Relaxed structures: CdS0.25Se0.0625Te0.6875/CdTe on CdTe(001)

Each layer is strained to the substrate's lattice, and an alloy is one quasirandom cell.

Bulk CdS0.25Se0.0625Te0.6875, strained in its (001) plane (16 Cd, 4 S, 1 Se and 11 Te atoms), relaxed in r2SCAN+rVV10:
32
Lattice="9.232 0 0 0 9.232 0 0 0 12.0476" pbc="T T T"
Cd 4.596 4.545 0.554
Cd 4.473 0.066 0.691
Cd 0.015 4.61 0.851
Cd 0.182 0.009 0.97
Te 6.848 0.01 2.239
S 2.422 0.012 2.279
Te 2.41 4.609 2.314
Te 6.824 4.607 2.278
Cd 2.487 2.15 3.741
Cd 2.492 7.087 3.721
Cd 6.737 6.944 3.849
Cd 6.742 2.29 3.87
Te 0.027 2.282 5.193
S 4.579 2.282 5.242
Te 0.027 6.95 5.19
S 4.579 6.951 5.233
Cd 4.596 4.619 6.467
Cd 4.615 9.229 6.502
Cd 9.225 0.004 6.837
Cd 0.007 4.612 6.784
Te 2.407 4.603 8.249
Te 2.41 0.011 8.26
Te 6.816 0.011 8.269
Te 6.82 4.604 8.259
Cd 2.429 6.919 9.837
Cd 2.483 2.31 9.883
Cd 6.742 2.294 9.925
Cd 6.8 6.936 9.88
Te 0.022 2.276 11.324
Te 0.024 6.958 11.341
S 4.589 2.275 11.352
Se 4.591 6.952 11.378

A superlattice of the two layers (48 Cd, 7 S, 1 Se and 40 Te atoms), relaxed in r2SCAN:
96
Lattice="9.232 0 0 0 9.232 0 0 0 37.6554" pbc="T T T"
Cd 4.601 4.615 0.618
Cd 4.449 0 0.784
Cd 0.017 4.617 0.775
Cd 0.192 9.23 0.916
Te 2.373 4.618 2.332
Te 6.864 4.619 2.297
S 2.377 9.229 2.333
Te 6.879 9.228 2.262
Cd 2.469 2.16 3.779
Cd 2.463 7.072 3.787
Cd 6.755 2.288 3.885
Cd 6.763 6.944 3.897
Te 0.022 2.283 5.253
S 4.584 2.281 5.262
Te 0.023 6.949 5.281
S 4.584 6.95 5.266
Cd 4.601 4.616 6.516
Cd 4.619 0 6.555
Cd 9.227 0.014 6.911
Cd 0.006 4.603 6.859
Te 2.416 0.012 8.329
Te 6.814 0.013 8.34
Te 2.414 4.603 8.313
Te 6.817 4.603 8.328
Cd 2.428 6.917 9.913
Cd 2.478 2.313 9.956
Cd 6.741 2.297 9.999
Cd 6.802 6.934 9.956
Te 0.02 2.28 11.414
S 4.587 2.278 11.427
Te 0.024 6.954 11.432
Se 4.592 6.947 11.456
Cd 4.599 4.541 12.693
Cd 4.483 0.068 12.815
Cd 0.015 4.609 13.004
Cd 0.187 0.01 13.111
S 2.435 0.017 14.412
Te 6.843 0.013 14.383
Te 6.818 4.603 14.435
Te 2.419 4.607 14.461
Cd 2.513 2.147 15.894
Cd 2.525 7.093 15.86
Cd 6.711 2.282 16.034
Cd 6.696 6.949 15.998
Te 0.032 2.271 17.315
Te 0.03 6.963 17.276
S 4.57 2.274 17.445
S 4.569 6.96 17.429
Cd 4.573 4.62 18.676
Cd 4.606 9.229 18.739
Cd 0.042 4.629 18.856
Cd 0.001 9.219 18.951
Te 2.362 4.621 20.445
Te 6.874 4.62 20.361
Te 2.363 9.229 20.472
Te 6.862 9.229 20.454
Cd 6.892 2.337 22.04
Cd 6.889 6.896 22.05
Cd 2.338 2.315 22.079
Cd 2.339 6.918 22.088
Te 4.626 2.316 23.731
Te 9.221 2.315 23.664
Te 4.625 6.918 23.74
Te 9.221 6.918 23.669
Cd 9.229 0.002 25.306
Cd 9.231 4.615 25.317
Cd 4.618 0.004 25.358
Cd 4.616 4.614 25.37
Te 2.295 0.001 26.974
Te 6.937 0.001 26.972
Te 2.295 4.615 26.977
Te 6.937 4.615 26.976
Cd 2.309 2.31 28.618
Cd 6.923 2.308 28.608
Cd 2.311 6.922 28.616
Cd 6.922 6.924 28.606
Te 9.226 2.318 30.245
Te 9.227 6.914 30.241
Te 4.622 2.317 30.256
Te 4.623 6.915 30.256
Cd 4.623 0 31.882
Cd 4.646 4.615 31.918
Cd 9.202 4.617 31.892
Cd 9.228 9.231 31.854
Te 2.296 0 33.489
Te 6.94 0 33.511
Te 2.296 4.616 33.501
Te 6.938 4.616 33.595
Cd 2.271 2.306 35.123
Cd 2.275 6.925 35.123
Cd 6.962 2.267 35.201
Cd 6.959 6.967 35.202
Te 4.585 2.261 36.741
Te 4.585 6.969 36.742
Te 0.037 6.964 36.849
Te 0.037 2.268 36.852
